Relaxed crystal structures

TiMnSi (Pnma), relaxed in r2SCAN:
{"group": "Pnma", "cell": {"a": 6.197, "b": 3.695, "c": 7.447}, "sites": [["Ti", "4c", 0.0307, 0.25, 0.6781], ["Mn", "4c", 0.1461, 0.25, 0.0593], ["Si", "4c", 0.7604, 0.25, 0.1308]]}
